Relaxed surfaces of SbNa3Sr2O6 (Fddd)

Miller indices refer to the conventional cell with roughly a = 6.8 Å, b = 9.8 Å, c = 20.2 Å. A slab's termination, or an adsorbate's site, needn't be the most stable one. Unless it was free, the lattice is the bulk crystal's, which may come from another functional.

A (103) slab (30 Na, 60 O, 10 Sb and 20 Sr atoms), relaxed in r2SCAN:
120
Lattice="9.8023 0 0 0 14.5353 0 0 0 25.8423" pbc="T T F"
Na 1.209 7.118 7.888
Na 3.692 14.386 7.888
Sr 6.061 2.378 7.998
O 5.575 4.833 8.013
Sr 6.219 7.214 7.963
O 8.629 7.224 7.993
Sr 8.643 9.646 7.998
O 9.128 12.1 8.013
O 6.075 14.492 7.993
Sr 8.485 14.482 7.963
Na 1.26 2.559 8.124
O 1.681 4.846 8.122
Na 8.846 4.89 8.144
O 3.642 6.786 8.112
Na 3.641 9.826 8.124
O 3.22 12.114 8.122
Na 5.858 12.157 8.144
O 1.259 14.054 8.112
O 3.624 2.848 8.179
O 1.277 10.116 8.179
O 8.584 2.448 8.404
Sb 3.634 4.813 8.373
O 6.119 9.716 8.404
Sb 1.267 12.081 8.373
O 3.731 4.831 10.339
O 1.17 12.099 10.339
Na 6.1 0.09 10.412
O 8.533 0.397 10.429
Sb 8.542 2.447 10.441
O 6.513 2.484 10.416
Na 6.202 4.848 10.395
Na 8.604 7.358 10.412
O 6.171 7.665 10.429
Sb 6.162 9.715 10.441
O 8.191 9.752 10.416
Na 8.502 12.116 10.395
Sr 1.215 0.121 10.546
Na 3.754 2.396 10.536
O 0.763 2.475 10.464
O 8.529 4.487 10.481
Sr 3.687 7.389 10.546
Na 1.147 9.664 10.536
O 4.138 9.743 10.464
O 6.174 11.754 10.481
Sr 1.182 4.865 10.551
Sr 3.719 12.133 10.551
O 3.699 0.056 10.9
O 1.203 7.324 10.9
O 8.579 2.431 12.488
O 6.125 9.699 12.488
O 1.655 0.075 12.921
Sb 3.682 0.075 12.921
O 5.709 0.075 12.921
Na 8.478 0.075 12.921
O 3.645 2.125 12.87
Na 1.2 2.428 12.897
Sr 6.128 2.481 12.857
Na 3.701 4.989 12.945
Sb 1.219 7.342 12.921
O 3.246 7.342 12.921
Na 6.226 7.342 12.921
O 8.995 7.342 12.921
O 1.256 9.392 12.87
Na 3.701 9.696 12.897
Sr 8.576 9.748 12.857
Na 1.2 12.257 12.945
Sr 8.576 4.937 12.985
O 1.256 5.293 12.973
Sr 6.128 12.204 12.985
O 3.645 12.56 12.973
O 6.125 4.986 13.354
O 8.579 12.254 13.354
O 3.699 0.094 14.942
O 1.203 7.361 14.942
Sr 1.215 0.028 15.296
Sr 3.719 2.552 15.291
Na 1.147 5.021 15.306
Sr 3.687 7.296 15.296
Sr 1.182 9.82 15.291
Na 3.754 12.289 15.306
Na 6.1 0.059 15.431
Na 8.502 2.569 15.447
O 6.174 2.931 15.361
O 4.138 4.942 15.378
O 8.191 4.933 15.427
Sb 6.162 4.97 15.401
O 6.171 7.02 15.413
Na 8.604 7.327 15.431
Na 6.202 9.837 15.447
O 8.529 10.198 15.361
O 0.763 12.21 15.378
O 6.513 12.201 15.427
Sb 8.542 12.238 15.401
O 8.533 14.288 15.413
O 1.17 2.586 15.504
O 3.731 9.854 15.504
O 6.119 4.969 17.439
O 8.584 12.237 17.439
Sb 1.267 2.604 17.47
Sb 3.634 9.872 17.47
O 1.259 0.631 17.731
Na 5.858 2.527 17.698
O 3.22 2.571 17.721
O 1.277 4.569 17.664
Na 3.641 4.859 17.718
O 3.642 7.899 17.731
O 1.681 9.839 17.721
Na 8.846 9.795 17.698
O 3.624 11.837 17.664
Na 1.26 12.126 17.718
O 6.075 0.193 17.849
O 9.128 2.585 17.83
Sr 8.643 5.039 17.845
O 8.629 7.46 17.849
O 5.575 9.852 17.83
Sr 6.061 12.307 17.845
Sr 8.485 0.203 17.879
Sr 6.219 7.471 17.879
Na 3.692 0.299 17.955
Na 1.209 7.567 17.955
